Relaxed crystal structures

RbNa2PO4 (I-42m), relaxed in r2SCAN:
{"group": "I-42m", "cell": {"a": 5.639, "c": 7.312}, "sites": [["Rb", "2a", 0, 0, 0], ["Na", "4d", 0, 0.5, 0.25], ["P", "2b", 0, 0, 0.5], ["O", "8i", 0.1594, 0.1594, 0.3783]]}

NaPO3 (I41/a), relaxed in r2SCAN:
{"group": "I4_1/a", "origin": 2, "cell": {"a": 13.137, "c": 5.886}, "sites": [["Na", "16f", 0.4114, 0.6449, 0.9265], ["P", "16f", 0.3659, 0.5735, 0.4237], ["O", "16f", 0.399, 0.5186, 0.6313], ["O", "16f", 0.4235, 0.664, 0.3407], ["O", "16f", 0.2483, 0.6082, 0.453]]}

K2ZnP2O7 (P42/mnm), relaxed in r2SCAN:
{"group": "P4_2/mnm", "cell": {"a": 7.86, "c": 11.318}, "sites": [["K", "4f", 0.3154, 0.3154, 0], ["K", "4g", 0.1493, 0.8507, 0], ["Zn", "4d", 0, 0.5, 0.25], ["P", "8j", 0.1371, 0.1371, 0.283], ["O", "4e", 0, 0, 0.3337], ["O", "8j", 0.1362, 0.1362, 0.151], ["O", "16k", 0.079, 0.3037, 0.3413]]}

NaPO3 (C2/c), relaxed in r2SCAN:
{"group": "C2/c", "cell": {"a": 11.683, "b": 6.814, "c": 10.533, "beta": 110.24}, "sites": [["Na", "8f", 0.0913, 0.227, 0.4984], ["Na", "4c", 0.25, 0.25, 0], ["P", "8f", 0.1264, 0.4517, 0.2427], ["P", "4e", 0, 0.8342, 0.25], ["O", "4e", 0, 0.3657, 0.25], ["O", "8f", 0.1057, 0.6857, 0.2445], ["O", "8f", 0.0462, 0.9374, 0.3818], ["O", "8f", 0.2231, 0.3995, 0.3721], ["O", "8f", 0.1313, 0.4013, 0.1076]]}

Na3LiP4O12 (C2), relaxed in r2SCAN:
{"group": "I2", "cell": {"a": 13.07, "b": 5.814, "c": 12.863, "beta": 90.03}, "sites": [["Li", "4c", 0.413, 0.9315, 0.415], ["Na", "4c", 0.107, 0.0758, 0.5852], ["Na", "4c", 0.4097, 0.1814, 0.1084], ["Na", "4c", 0.0883, 0.8154, 0.8943], ["P", "4c", 0.3264, 0.411, 0.3678], ["P", "4c", 0.1754, 0.5763, 0.6345], ["P", "4c", 0.3717, 0.6862, 0.1841], ["P", "4c", 0.1318, 0.3209, 0.8259], ["O", "4c", 0.28, 0.6281, 0.4061], ["O", "4c", 0.2304, 0.3646, 0.6029], ["O", "4c", 0.402, 0.8905, 0.2465], ["O", "4c", 0.099, 0.1115, 0.7694], ["O", "4c", 0.4122, 0.2959, 0.4247], ["O", "4c", 0.0859, 0.6631, 0.5743], ["O", "4c", 0.4305, 0.6194, 0.0895], ["O", "4c", 0.0739, 0.3978, 0.9201], ["O", "4c", 0.3669, 0.452, 0.2503], ["O", "4c", 0.1369, 0.547, 0.7538], ["O", "4c", 0.2541, 0.7081, 0.1488], ["O", "4c", 0.251, 0.2971, 0.8574]]}

NaPO3 (P21/c), relaxed in r2SCAN:
{"group": "P2_1/c", "cell": {"a": 7.065, "b": 7.018, "c": 15.269, "beta": 93.75}, "sites": [["Na", "4e", 0.2516, 0.111, 0.8901], ["Na", "4e", 0.4771, 0.3765, 0.7574], ["Na", "4e", 0.7424, 0.3709, 0.1005], ["P", "4e", 0.7375, 0.0864, 0.9095], ["P", "4e", 0.9463, 0.378, 0.8083], ["P", "4e", 0.2645, 0.3338, 0.0893], ["O", "4e", 0.5623, 0.1188, 0.8513], ["O", "4e", 0.7348, 0.1247, 0.005], ["O", "4e", 0.9136, 0.1971, 0.8711], ["O", "4e", 0.1835, 0.1239, 0.1052], ["O", "4e", 0.8064, 0.1203, 0.2313], ["O", "4e", 0.1544, 0.3784, 0.7981], ["O", "4e", 0.2707, 0.3686, 0.9939], ["O", "4e", 0.4377, 0.366, 0.149], ["O", "4e", 0.9127, 0.5531, 0.874]]}

NaPO3 (P21/c), relaxed in r2SCAN:
{"group": "P2_1/n", "cell": {"a": 11.271, "b": 5.981, "c": 7.624, "beta": 85.76}, "sites": [["Na", "4e", 0.1959, 0.4298, 0.6078], ["Na", "4e", 0.0015, 0.1721, 0.1869], ["P", "4e", 0.1893, 0.9246, 0.4691], ["P", "4e", 0.096, 0.6561, 0.1816], ["O", "4e", 0.1219, 0.1268, 0.4233], ["O", "4e", 0.1895, 0.8515, 0.6561], ["O", "4e", 0.3255, 0.9463, 0.3895], ["O", "4e", 0.1155, 0.8552, 0.0647], ["O", "4e", -0.0253, 0.5638, 0.217], ["O", "4e", 0.1514, 0.7024, 0.3675]]}
